Relaxed structures from a DFT study of S on C's site at the C core of the basal 90° Shockley partial in SiC (P63mc)

They can include metastable forms and reference structures, such as a clean host or a free molecule. Learned potentials proposed many of the starting structures, and made any amorphous part.

The defect in the dipole's cell (C447SSi448, charge -2), relaxed in r2SCAN:
896
Lattice="19.5527 -20.1928 -1.5565 17.7566 20.1928 1.5522 0 0 12.3107" pbc="T T T"
C 17.561 -17.964 -0.027
Si 19.352 -17.338 -0.025
C 19.444 -15.445 -0.021
Si 15.935 -14.793 -0.019
Si 21.234 -14.818 -0.021
C 15.969 -12.905 -0.017
C 21.278 -12.916 -0.018
Si 14.206 -12.273 -0.015
Si 19.509 -12.284 -0.018
Si 24.853 -12.312 -0.018
C 14.208 -10.403 -0.013
C 19.521 -10.394 -0.016
C 24.866 -10.399 -0.015
Si 12.433 -9.79 -0.01
Si 17.743 -9.762 -0.014
Si 23.085 -9.756 -0.015
Si 28.433 -9.769 -0.014
C 12.422 -7.925 -0.01
C 17.725 -7.872 -0.013
C 23.079 -7.845 -0.014
C 28.441 -7.836 -0.011
Si 8.892 -7.345 -0.012
Si 14.177 -7.277 -0.01
Si 19.493 -7.239 -0.014
Si 24.86 -7.201 -0.012
Si 30.233 -7.212 -0.02
C 8.897 -5.499 -0.015
C 14.144 -5.407 -0.009
C 19.446 -5.351 -0.015
C 24.833 -5.288 -0.008
C 30.257 -5.293 -0.026
Si 10.653 -4.854 -0.009
Si 5.404 -4.823 -0.025
Si 15.883 -4.743 -0.012
Si 21.208 -4.706 -0.016
Si 32.075 -4.694 -0.018
Si 26.62 -4.622 0.026
C 10.644 -3.01 -0.005
C 5.473 -2.932 -0.026
C 15.797 -2.857 -0.012
C 21.102 -2.812 -0.02
C 32.153 -2.787 -0.025
Si 8.915 -2.393 -0.02
Si 3.761 -2.239 -0.014
Si 14.004 -2.242 -0.015
Si 19.282 -2.197 -0.018
Si 24.648 -2.117 0.005
Si 30.367 -2.111 -0.036
C 8.915 -0.585 -0.006
C 13.826 -0.36 -0.009
C 3.905 -0.335 -0.016
C 19.09 -0.312 -0.02
C 35.979 -0.304 -0.021
C 26.567 -2.686 0.085
Si 27.17 0.539 0.363
Si 25.083 0.536 1.396
C 20.204 -17.976 1.515
Si 22.014 -17.353 1.52
C 22.105 -15.457 1.519
C 16.799 -15.431 1.519
Si 18.577 -14.805 1.518
Si 23.91 -14.843 1.521
C 13.326 -12.883 1.525
C 18.62 -12.91 1.521
C 23.948 -12.933 1.521
Si 16.855 -12.278 1.521
Si 22.175 -12.292 1.521
C 11.552 -10.412 1.53
C 16.861 -10.397 1.524
C 22.19 -10.392 1.523
C 27.539 -10.413 1.525
Si 9.776 -9.804 1.532
Si 15.085 -9.772 1.526
Si 20.409 -9.76 1.524
Si 25.762 -9.758 1.524
C 9.771 -7.946 1.531
C 15.069 -7.894 1.527
C 20.395 -7.861 1.525
C 25.763 -7.834 1.526
Si 11.538 -7.321 1.529
Si 16.828 -7.253 1.526
Si 22.17 -7.226 1.525
Si 27.549 -7.193 1.532
C 6.255 -5.453 1.53
C 11.523 -5.47 1.529
C 16.784 -5.372 1.526
C 22.126 -5.332 1.525
C 27.557 -5.272 1.542
Si 8.049 -4.896 1.53
Si 13.254 -4.779 1.528
Si 18.535 -4.724 1.524
Si 23.897 -4.677 1.528
Si 29.382 -4.66 1.527
C 8.086 -3.057 1.53
C 2.87 -2.862 1.53
C 13.194 -2.898 1.528
C 18.435 -2.834 1.522
C 23.786 -2.783 1.529
C 29.45 -2.762 1.526
Si 6.363 -2.526 1.53
Si 11.419 -2.302 1.529
Si 16.63 -2.214 1.525
Si 21.949 -2.175 1.524
Si 33.104 -2.176 1.517
S 6.715 -0.384 1.531
C 11.253 -0.419 1.53
C 1.297 -0.314 1.529
C 16.451 -0.329 1.524
C 21.71 -0.292 1.521
C 33.337 -0.282 1.488
Si 9.425 0.188 1.532
Si 3.094 0.314 1.531
Si 14.631 0.283 1.528
Si 19.911 0.328 1.527
Si 35.133 0.337 1.508
Si 29.917 0.394 1.517
C 8.956 2.086 1.533
C 3.321 2.201 1.533
C 14.407 2.181 1.531
C 19.736 2.222 1.531
C 24.913 2.387 1.545
Si 10.764 2.739 1.533
Si 5.15 2.808 1.533
Si 16.165 2.821 1.531
Si 21.475 2.866 1.532
Si 31.85 2.895 1.535
C 5.235 4.705 1.536
C 10.688 4.653 1.535
C 16.078 4.715 1.535
C 21.402 4.752 1.54
C 31.917 4.78 1.537
Si 7.056 5.294 1.536
Si 12.471 5.305 1.536
Si 17.843 5.355 1.536
Si 23.15 5.406 1.548
Si 28.426 5.46 1.544
C 7.074 7.223 1.539
C 12.444 7.222 1.538
C 17.803 7.253 1.539
C 23.122 7.285 1.547
C 28.427 7.323 1.542
Si 10.653 7.842 1.539
Si 16.014 7.867 1.539
Si 21.344 7.89 1.543
C 10.657 9.766 1.541
C 16.008 9.764 1.54
C 21.33 9.767 1.542
C 26.645 9.776 1.546
Si 14.228 10.397 1.541
Si 19.558 10.397 1.541
Si 24.871 10.389 1.545
C 14.249 12.306 1.543
C 19.569 12.288 1.541
C 24.87 12.255 1.544
Si 16.037 12.927 1.542
Si 21.346 12.9 1.541
C 16.088 14.822 1.542
C 21.381 14.781 1.541
Si 17.884 15.45 1.542
C 17.985 17.346 1.542
Si 16.239 17.993 1.54
Si 27.66 -2.095 1.601
C 30.077 2.287 1.551
Si 26.662 2.993 1.596
C 26.666 4.848 1.57
Si 26.652 7.919 1.55
C 28.15 -0.241 1.732
Si 24.69 -2.121 3.037
C 30.808 -0.251 3.007
C 24.422 -0.237 2.993
Si 22.566 0.361 3.039
Si 32.548 0.36 3.042
C 17.557 -17.964 3.054
Si 19.349 -17.338 3.055
C 19.442 -15.445 3.057
Si 15.945 -14.779 3.059
Si 21.233 -14.818 3.059
C 15.975 -12.896 3.062
C 21.277 -12.916 3.06
Si 14.207 -12.273 3.065
Si 19.508 -12.284 3.06
Si 24.854 -12.314 3.061
C 14.208 -10.404 3.066
C 19.52 -10.394 3.063
C 24.867 -10.399 3.063
Si 12.433 -9.789 3.068
Si 17.742 -9.763 3.064
Si 23.085 -9.756 3.062
Si 28.433 -9.768 3.066
C 12.422 -7.924 3.069
C 17.725 -7.874 3.065
C 23.079 -7.846 3.063
C 28.441 -7.835 3.072
Si 8.892 -7.345 3.073
Si 14.177 -7.277 3.066
Si 19.492 -7.24 3.064
Si 24.861 -7.202 3.064
Si 30.233 -7.212 3.072
C 8.897 -5.499 3.075
C 14.144 -5.407 3.065
C 19.444 -5.353 3.064
C 24.836 -5.292 3.064
C 30.259 -5.293 3.079
Si 10.653 -4.854 3.068
Si 5.404 -4.823 3.085
Si 15.883 -4.743 3.065
Si 21.206 -4.708 3.063
Si 32.082 -4.701 3.068
Si 26.623 -4.624 3.071
C 10.644 -3.01 3.064
C 5.473 -2.932 3.087
C 15.798 -2.856 3.064
C 21.095 -2.817 3.062
C 32.173 -2.806 3.07
C 26.575 -2.691 3.072
Si 8.915 -2.393 3.081
Si 3.762 -2.239 3.073
Si 14.004 -2.242 3.071
Si 19.277 -2.198 3.063
Si 30.406 -2.114 3.062
C 8.915 -0.585 3.07
C 13.828 -0.359 3.066
C 3.907 -0.335 3.076
C 19.073 -0.315 3.059
C 35.961 -0.302 3.056
Si 11.975 0.212 3.096
Si 0.455 0.325 3.067
Si 17.27 0.31 3.065
C 11.696 2.122 3.077
C 6.033 2.171 3.073
C 17.085 2.205 3.069
C 22.362 2.248 3.073
C 32.699 2.254 3.067
C 27.524 2.378 3.142
Si 7.954 2.696 3.06
Si 13.47 2.78 3.076
Si 18.833 2.843 3.069
Si 24.074 2.932 3.095
Si 34.473 2.872 3.065
Si 29.273 3 3.086
C 7.949 4.631 3.066
C 13.388 4.684 3.075
C 18.749 4.732 3.074
C 24.035 4.803 3.097
C 29.298 4.851 3.078
Si 9.761 5.263 3.076
Si 15.162 5.333 3.076
Si 20.505 5.375 3.078
Si 25.784 5.448 3.105
Si 31.068 5.438 3.076
C 9.756 7.201 3.078
C 15.126 7.24 3.078
C 20.467 7.265 3.08
C 25.772 7.313 3.092
Si 7.978 7.853 3.078
Si 13.333 7.852 3.079
Si 18.685 7.879 3.078
Si 23.996 7.908 3.086
Si 29.311 7.922 3.082
C 13.332 9.763 3.08
C 18.673 9.766 3.08
C 23.985 9.772 3.083
Si 11.552 10.411 3.08
Si 16.898 10.398 3.079
Si 22.213 10.394 3.082
C 11.566 12.338 3.082
C 16.916 12.297 3.08
C 22.216 12.273 3.081
Si 13.363 12.946 3.08
Si 18.698 12.919 3.081
Si 23.993 12.871 3.082
C 13.405 14.847 3.079
C 18.746 14.809 3.081
Si 20.533 15.432 3.082
Si 15.214 15.464 3.08
C 15.312 17.363 3.077
Si 18.889 17.981 3.081
Si 5.656 0.334 3.235
Si 27.871 0.565 3.435
Si 29.961 0.541 4.464
C 20.207 -17.976 4.592
Si 22.018 -17.354 4.597
C 22.106 -15.456 4.596
C 16.796 -15.433 4.597
Si 18.576 -14.806 4.597
Si 23.911 -14.84 4.6
C 13.323 -12.889 4.604
C 18.619 -12.91 4.599
C 23.947 -12.93 4.599
Si 16.854 -12.278 4.601
Si 22.175 -12.291 4.599
C 11.552 -10.411 4.607
C 16.86 -10.396 4.603
C 22.19 -10.391 4.601
C 27.538 -10.414 4.602
Si 9.777 -9.805 4.611
Si 15.085 -9.77 4.605
Si 20.409 -9.758 4.601
Si 25.762 -9.757 4.602
C 9.772 -7.947 4.611
C 15.068 -7.891 4.606
C 20.397 -7.859 4.602
C 25.762 -7.832 4.604
Si 11.536 -7.318 4.609
Si 16.827 -7.252 4.604
Si 22.173 -7.223 4.602
Si 27.544 -7.184 4.61
C 6.257 -5.464 4.611
C 11.522 -5.465 4.609
C 16.783 -5.371 4.605
C 22.133 -5.326 4.602
C 27.535 -5.248 4.621
Si 8.028 -4.865 4.609
Si 13.258 -4.785 4.607
Si 18.534 -4.724 4.603
Si 23.908 -4.67 4.601
Si 29.337 -4.61 4.604
C 8.058 -3.019 4.607
C 2.868 -2.865 4.608
C 13.201 -2.919 4.606
C 18.431 -2.834 4.603
C 23.82 -2.767 4.592
C 29.333 -2.634 4.598
Si 6.381 -2.28 4.622
Si 11.421 -2.308 4.608
Si 16.628 -2.215 4.605
Si 21.961 -2.173 4.594
Si 33.116 -2.177 4.6
C 11.282 -0.497 4.605
C 6.538 -0.387 4.63
C 1.288 -0.315 4.605
C 16.446 -0.33 4.606
C 21.713 -0.293 4.569
C 33.34 -0.284 4.597
Si 8.448 0.185 4.606
Si 3.086 0.308 4.628
Si 14.626 0.281 4.61
Si 19.912 0.328 4.587
Si 35.135 0.337 4.603
Si 25.124 0.387 4.593
C 8.807 2.071 4.612
C 3.33 2.201 4.613
C 14.413 2.18 4.61
C 19.733 2.222 4.606
C 24.961 2.285 4.626
C 30.135 2.39 4.614
Si 10.7 2.652 4.611
Si 5.173 2.814 4.636
Si 16.169 2.82 4.609
Si 21.469 2.867 4.609
Si 31.884 2.938 4.609
C 10.659 4.61 4.613
C 5.239 4.709 4.618
C 16.081 4.715 4.613
C 21.4 4.753 4.616
C 26.664 4.834 4.646
C 31.936 4.809 4.612
Si 7.062 5.286 4.616
Si 12.454 5.284 4.613
Si 17.844 5.356 4.614
Si 23.144 5.42 4.624
Si 28.426 5.45 4.628
C 7.077 7.219 4.616
C 12.437 7.212 4.616
C 17.804 7.253 4.617
C 23.118 7.293 4.624
C 28.427 7.316 4.623
Si 10.652 7.843 4.616
Si 16.015 7.867 4.616
Si 21.342 7.893 4.62
Si 26.653 7.918 4.629
C 10.657 9.767 4.618
C 16.008 9.765 4.618
C 21.329 9.769 4.62
C 26.646 9.775 4.625
Si 14.229 10.399 4.618
Si 19.558 10.398 4.619
Si 24.871 10.388 4.623
C 14.248 12.308 4.619
C 19.569 12.288 4.62
C 24.87 12.254 4.621
Si 16.037 12.928 4.619
Si 21.346 12.9 4.621
C 16.087 14.823 4.618
C 21.381 14.781 4.622
Si 17.883 15.45 4.62
C 17.983 17.348 4.619
Si 16.234 17.993 4.617
Si 27.382 -2.067 4.667
Si 26.669 2.975 4.67
C 26.897 -0.234 4.793
C 17.56 -17.964 6.128
Si 19.351 -17.338 6.13
C 19.443 -15.445 6.134
Si 15.934 -14.793 6.136
Si 21.233 -14.818 6.135
C 15.969 -12.904 6.139
C 21.278 -12.915 6.137
Si 14.206 -12.272 6.141
Si 19.509 -12.284 6.138
Si 24.853 -12.31 6.138
C 14.208 -10.403 6.143
C 19.52 -10.393 6.14
C 24.866 -10.397 6.14
Si 12.433 -9.789 6.146
Si 17.743 -9.762 6.141
Si 23.085 -9.755 6.14
Si 28.433 -9.768 6.141
C 12.421 -7.924 6.147
C 17.725 -7.872 6.142
C 23.079 -7.845 6.141
C 28.441 -7.836 6.145
Si 8.889 -7.338 6.147
Si 14.176 -7.276 6.146
Si 19.493 -7.239 6.141
Si 24.86 -7.201 6.143
Si 30.233 -7.212 6.135
C 8.891 -5.492 6.145
C 14.143 -5.406 6.148
C 19.446 -5.351 6.141
C 24.833 -5.288 6.147
C 30.257 -5.293 6.129
Si 5.41 -4.798 6.146
Si 10.645 -4.846 6.148
Si 15.882 -4.742 6.144
Si 21.208 -4.706 6.14
Si 32.076 -4.694 6.137
C 10.631 -3.001 6.148
C 5.482 -2.925 6.139
C 15.794 -2.856 6.144
C 21.102 -2.812 6.135
C 32.153 -2.787 6.13
Si 3.777 -2.228 6.149
Si 13.999 -2.24 6.143
Si 19.282 -2.197 6.138
Si 30.368 -2.11 6.119
C 13.813 -0.358 6.149
C 3.929 -0.334 6.141
C 19.09 -0.312 6.136
C 24.243 -0.262 6.096
C 35.979 -0.304 6.135
C 30.628 -0.218 6.071
Si 11.95 0.213 6.129
Si 0.464 0.323 6.148
Si 17.277 0.311 6.143
Si 22.5 0.351 6.12
Si 32.479 0.371 6.114
C 11.693 2.123 6.144
C 17.086 2.206 6.148
C 22.353 2.247 6.144
C 32.686 2.256 6.146
Si 13.466 2.779 6.144
Si 18.834 2.842 6.148
Si 24.068 2.936 6.148
Si 34.468 2.869 6.146
Si 26.62 -4.622 6.181
C 26.567 -2.686 6.24
Si 8.893 -2.39 6.152
Si 24.648 -2.117 6.16
C 8.86 -0.583 6.153
Si 5.793 0.243 6.195
C 6.055 2.15 6.164
C 27.514 2.355 6.221
Si 7.942 2.694 6.171
Si 29.265 2.948 6.169
C 7.951 4.634 6.161
C 13.387 4.684 6.151
C 18.75 4.732 6.153
C 24.032 4.804 6.155
C 29.292 4.82 6.164
Si 9.76 5.263 6.153
Si 15.161 5.332 6.151
Si 20.505 5.375 6.156
Si 25.784 5.445 6.178
Si 31.061 5.427 6.154
C 9.757 7.203 6.154
C 15.127 7.239 6.154
C 20.467 7.264 6.159
C 25.771 7.311 6.169
Si 7.978 7.853 6.156
Si 13.334 7.851 6.153
Si 18.685 7.879 6.157
Si 23.996 7.907 6.164
Si 29.311 7.923 6.159
C 13.334 9.761 6.156
C 18.673 9.767 6.158
C 23.985 9.772 6.162
Si 11.554 10.406 6.158
Si 16.898 10.398 6.157
Si 22.213 10.394 6.16
C 11.572 12.327 6.16
C 16.916 12.297 6.158
C 22.217 12.272 6.159
Si 13.366 12.943 6.16
Si 18.697 12.92 6.159
Si 23.994 12.87 6.162
C 13.411 14.844 6.161
C 18.744 14.809 6.158
Si 20.531 15.434 6.163
Si 15.217 15.463 6.159
C 15.32 17.362 6.159
Si 18.89 17.981 6.16
Si 27.17 0.538 6.519
C 33.337 -0.282 7.644
Si 25.084 0.536 7.552
C 20.204 -17.976 7.669
Si 22.017 -17.355 7.666
C 22.105 -15.457 7.673
C 16.799 -15.431 7.674
Si 18.577 -14.805 7.673
Si 23.91 -14.841 7.669
C 13.326 -12.882 7.68
C 18.62 -12.91 7.676
C 23.947 -12.93 7.676
Si 16.855 -12.278 7.677
Si 22.175 -12.291 7.676
C 11.551 -10.411 7.686
C 16.861 -10.397 7.679
C 22.19 -10.391 7.678
C 27.539 -10.413 7.68
Si 9.776 -9.803 7.688
Si 15.085 -9.772 7.682
Si 20.408 -9.759 7.679
Si 25.762 -9.758 7.679
C 9.77 -7.944 7.686
C 15.069 -7.893 7.683
C 20.395 -7.861 7.68
C 25.763 -7.834 7.682
Si 11.536 -7.317 7.685
Si 16.828 -7.252 7.681
Si 22.17 -7.226 7.68
Si 27.549 -7.193 7.687
C 6.252 -5.457 7.685
C 11.519 -5.465 7.684
C 16.784 -5.371 7.681
C 22.126 -5.332 7.68
C 27.557 -5.272 7.697
Si 8.027 -4.867 7.685
Si 13.249 -4.775 7.683
Si 18.535 -4.724 7.68
Si 23.897 -4.677 7.683
Si 29.382 -4.66 7.682
C 8.055 -3.035 7.686
C 2.872 -2.866 7.685
C 13.183 -2.893 7.684
C 18.434 -2.834 7.678
C 23.786 -2.783 7.684
C 29.45 -2.762 7.681
Si 6.371 -2.289 7.686
Si 11.402 -2.291 7.685
Si 16.628 -2.213 7.681
Si 21.95 -2.175 7.68
Si 33.104 -2.176 7.672
C 6.47 -0.479 7.686
C 11.202 -0.413 7.686
C 1.301 -0.314 7.684
C 16.447 -0.329 7.68
C 21.711 -0.292 7.676
Si 9.315 0.194 7.687
Si 3.117 0.301 7.686
Si 14.624 0.283 7.683
Si 19.911 0.329 7.683
Si 35.133 0.337 7.663
Si 29.917 0.394 7.672
C 8.949 2.096 7.688
C 3.329 2.199 7.688
C 14.405 2.181 7.686
C 19.737 2.222 7.687
C 30.077 2.287 7.707
C 24.913 2.387 7.7
Si 10.755 2.733 7.688
Si 5.171 2.797 7.689
Si 16.164 2.82 7.686
Si 21.475 2.866 7.687
Si 31.85 2.895 7.691
C 5.237 4.705 7.691
C 10.688 4.652 7.691
C 16.078 4.715 7.69
C 21.402 4.752 7.695
C 26.666 4.848 7.725
C 31.917 4.78 7.692
Si 7.056 5.295 7.692
Si 12.469 5.304 7.691
Si 17.843 5.355 7.692
Si 23.15 5.406 7.703
Si 28.426 5.46 7.7
C 7.075 7.226 7.694
C 12.444 7.222 7.693
C 17.803 7.253 7.695
C 23.122 7.285 7.702
C 28.427 7.323 7.697
Si 10.653 7.842 7.694
Si 16.014 7.867 7.694
Si 21.344 7.89 7.698
Si 26.652 7.919 7.706
C 10.657 9.767 7.696
C 16.007 9.764 7.696
C 21.33 9.767 7.698
C 26.645 9.776 7.702
Si 14.228 10.397 7.696
Si 19.559 10.398 7.697
Si 24.871 10.39 7.701
C 14.249 12.306 7.698
C 19.571 12.288 7.697
C 24.869 12.254 7.7
Si 16.037 12.927 7.697
Si 21.348 12.905 7.698
C 16.088 14.822 7.698
C 21.385 14.784 7.698
Si 17.884 15.45 7.699
C 17.986 17.346 7.699
Si 16.24 17.993 7.696
Si 27.66 -2.095 7.756
Si 26.662 2.993 7.751
C 28.15 -0.241 7.887
C 24.422 -0.237 9.148
C 17.557 -17.964 9.209
Si 19.349 -17.338 9.208
C 19.442 -15.445 9.212
Si 15.944 -14.779 9.214
Si 21.233 -14.818 9.211
C 15.975 -12.896 9.217
C 21.277 -12.916 9.215
Si 14.207 -12.273 9.22
Si 19.508 -12.284 9.216
Si 24.854 -12.314 9.215
C 14.208 -10.403 9.222
C 19.52 -10.394 9.218
C 24.867 -10.399 9.218
Si 12.433 -9.788 9.223
Si 17.742 -9.763 9.219
Si 23.085 -9.756 9.218
Si 28.433 -9.768 9.221
C 12.422 -7.923 9.223
C 17.725 -7.874 9.22
C 23.079 -7.846 9.219
C 28.441 -7.835 9.227
Si 8.889 -7.338 9.225
Si 14.177 -7.276 9.22
Si 19.492 -7.24 9.219
Si 24.861 -7.202 9.22
Si 30.233 -7.212 9.228
C 8.891 -5.492 9.226
C 14.143 -5.406 9.218
C 19.445 -5.353 9.219
C 24.836 -5.292 9.219
C 30.259 -5.293 9.234
Si 5.41 -4.798 9.225
Si 10.645 -4.846 9.221
Si 15.882 -4.742 9.22
Si 21.206 -4.708 9.219
Si 32.082 -4.701 9.223
Si 26.623 -4.624 9.226
C 10.631 -3.001 9.221
C 5.482 -2.925 9.232
C 15.795 -2.855 9.219
C 21.095 -2.816 9.217
C 32.173 -2.806 9.225
C 26.575 -2.691 9.228
Si 8.893 -2.389 9.219
Si 3.777 -2.228 9.221
Si 13.999 -2.24 9.224
Si 19.277 -2.198 9.218
Si 24.69 -2.121 9.193
Si 30.406 -2.114 9.218
C 8.86 -0.583 9.221
C 13.815 -0.358 9.219
C 3.931 -0.334 9.23
C 19.073 -0.314 9.214
C 30.808 -0.251 9.162
C 35.961 -0.302 9.211
Si 5.794 0.243 9.178
Si 11.95 0.213 9.241
Si 0.457 0.323 9.217
Si 17.27 0.31 9.219
Si 22.566 0.361 9.195
Si 32.548 0.36 9.197
C 11.693 2.123 9.232
C 6.055 2.15 9.212
C 17.085 2.206 9.224
C 22.362 2.248 9.228
C 32.699 2.254 9.223
Si 7.943 2.694 9.207
Si 13.467 2.778 9.23
Si 18.832 2.843 9.224
Si 34.473 2.872 9.22
Si 29.273 3 9.242
C 7.951 4.634 9.221
C 13.387 4.684 9.23
C 18.749 4.732 9.23
C 29.298 4.851 9.234
Si 9.76 5.263 9.23
Si 15.161 5.332 9.231
Si 20.504 5.375 9.233
Si 31.068 5.438 9.231
C 9.757 7.202 9.233
C 15.126 7.239 9.233
C 20.467 7.265 9.236
C 25.772 7.312 9.248
Si 7.978 7.854 9.233
Si 13.333 7.852 9.234
Si 18.685 7.879 9.234
Si 23.996 7.908 9.241
Si 29.311 7.922 9.237
C 13.332 9.763 9.236
C 18.673 9.767 9.235
C 23.985 9.772 9.239
Si 11.552 10.411 9.236
Si 16.898 10.398 9.235
Si 22.213 10.395 9.237
C 11.566 12.338 9.237
C 16.917 12.297 9.235
C 22.216 12.272 9.237
Si 13.363 12.946 9.235
Si 18.698 12.92 9.236
Si 23.992 12.876 9.238
C 13.405 14.847 9.234
C 18.747 14.809 9.236
Si 20.536 15.436 9.237
Si 15.214 15.464 9.235
C 15.312 17.363 9.232
Si 18.897 17.982 9.236
C 27.524 2.378 9.297
Si 24.074 2.931 9.25
C 24.034 4.803 9.252
Si 25.784 5.447 9.26
Si 27.871 0.565 9.591
Si 29.961 0.541 10.62
C 20.207 -17.976 10.745
Si 22.015 -17.352 10.743
C 22.106 -15.457 10.75
Si 23.911 -14.843 10.749
C 23.82 -2.767 10.747
Si 6.381 -2.28 10.75
Si 21.961 -2.173 10.749
C 6.538 -0.387 10.744
C 21.713 -0.293 10.724
Si 3.086 0.308 10.741
Si 19.912 0.328 10.742
Si 25.124 0.386 10.748
Si 5.173 2.814 10.741
C 16.797 -15.433 10.752
Si 18.576 -14.806 10.752
C 13.323 -12.889 10.759
C 18.619 -12.91 10.755
C 23.948 -12.933 10.753
Si 16.855 -12.278 10.757
Si 22.175 -12.292 10.754
C 11.552 -10.411 10.762
C 16.86 -10.397 10.759
C 22.19 -10.392 10.756
C 27.538 -10.415 10.758
Si 9.777 -9.805 10.764
Si 15.085 -9.77 10.759
Si 20.409 -9.759 10.756
Si 25.762 -9.758 10.757
C 9.772 -7.947 10.762
C 15.068 -7.891 10.76
C 20.397 -7.86 10.758
C 25.762 -7.832 10.76
Si 11.536 -7.318 10.761
Si 16.827 -7.252 10.759
Si 22.173 -7.223 10.758
Si 27.544 -7.184 10.766
C 6.257 -5.464 10.759
C 11.522 -5.465 10.76
C 16.783 -5.371 10.759
C 22.133 -5.326 10.757
C 27.535 -5.248 10.776
Si 8.028 -4.865 10.761
Si 13.258 -4.785 10.76
Si 18.534 -4.724 10.758
Si 23.908 -4.67 10.756
Si 29.337 -4.61 10.759
C 8.058 -3.019 10.765
C 2.868 -2.865 10.761
C 13.201 -2.919 10.76
C 18.431 -2.834 10.757
C 29.333 -2.634 10.753
Si 11.421 -2.308 10.761
Si 16.628 -2.215 10.758
Si 33.116 -2.177 10.755
Si 27.382 -2.067 10.823
C 11.282 -0.497 10.765
C 1.288 -0.315 10.758
C 16.446 -0.33 10.758
C 33.34 -0.284 10.752
Si 8.448 0.185 10.768
Si 14.626 0.281 10.759
Si 35.135 0.337 10.757
C 8.807 2.071 10.764
C 3.33 2.201 10.762
C 14.413 2.18 10.764
C 19.733 2.222 10.761
C 24.961 2.285 10.782
C 30.135 2.39 10.77
Si 10.7 2.652 10.765
Si 16.169 2.82 10.764
Si 21.469 2.867 10.764
Si 31.884 2.938 10.764
Si 26.669 2.975 10.825
C 10.659 4.61 10.769
C 5.239 4.709 10.764
C 16.081 4.715 10.768
C 21.4 4.753 10.771
C 26.664 4.834 10.801
C 31.936 4.809 10.768
Si 7.062 5.286 10.766
Si 12.454 5.284 10.768
Si 17.844 5.356 10.769
Si 23.144 5.419 10.779
Si 28.426 5.45 10.783
C 7.077 7.219 10.772
C 12.437 7.211 10.771
C 17.804 7.253 10.772
C 23.118 7.293 10.779
C 28.427 7.316 10.778
Si 10.652 7.843 10.771
Si 16.015 7.867 10.772
Si 21.342 7.893 10.775
Si 26.653 7.918 10.784
C 10.657 9.767 10.774
C 16.008 9.765 10.773
C 21.329 9.769 10.775
C 26.646 9.775 10.779
Si 14.229 10.399 10.773
Si 19.558 10.399 10.774
Si 24.871 10.389 10.777
C 14.248 12.308 10.774
C 19.57 12.289 10.775
C 24.87 12.254 10.775
Si 16.037 12.928 10.774
Si 21.348 12.905 10.775
C 16.087 14.823 10.774
C 21.385 14.784 10.776
Si 17.883 15.45 10.773
C 17.983 17.347 10.773
Si 16.235 17.993 10.771
C 26.897 -0.234 10.949
Si 5.655 0.334 12.138
C 30.628 -0.218 12.226
C 24.243 -0.262 12.252
Si 11.974 0.212 12.275
Si 0.462 0.324 12.298
Si 17.277 0.31 12.296
Si 22.5 0.351 12.275
Si 32.479 0.371 12.269
C 11.696 2.122 12.299
C 6.033 2.171 12.304
C 17.087 2.205 12.303
C 22.353 2.247 12.299
C 32.687 2.256 12.301
Si 7.954 2.695 12.318
Si 13.47 2.78 12.299
Si 18.835 2.842 12.303
Si 24.068 2.936 12.304
Si 29.265 2.948 12.325
Si 34.468 2.869 12.301
C 7.949 4.631 12.316
C 13.388 4.684 12.306
C 18.75 4.731 12.308
C 24.032 4.804 12.311
C 29.292 4.82 12.32
Si 9.761 5.263 12.307
Si 15.162 5.333 12.306
Si 20.505 5.375 12.311
Si 25.784 5.445 12.333
Si 31.061 5.427 12.309
C 9.757 7.202 12.31
C 15.127 7.239 12.309
C 20.467 7.264 12.314
C 25.771 7.311 12.324
Si 7.978 7.853 12.311
Si 13.334 7.851 12.308
Si 18.685 7.879 12.312
Si 23.996 7.907 12.319
Si 29.311 7.923 12.314
C 13.334 9.761 12.311
C 18.673 9.767 12.313
C 23.985 9.772 12.317
Si 11.554 10.406 12.313
Si 16.898 10.398 12.312
Si 22.213 10.394 12.314
C 11.572 12.327 12.315
C 16.916 12.297 12.313
C 22.217 12.272 12.314
Si 13.366 12.943 12.315
Si 18.697 12.92 12.313
Si 23.994 12.87 12.313
C 13.411 14.844 12.316
C 18.744 14.809 12.313
Si 20.531 15.434 12.31
Si 15.217 15.463 12.314
C 15.32 17.362 12.313
Si 18.89 17.981 12.311
C 27.514 2.355 12.376
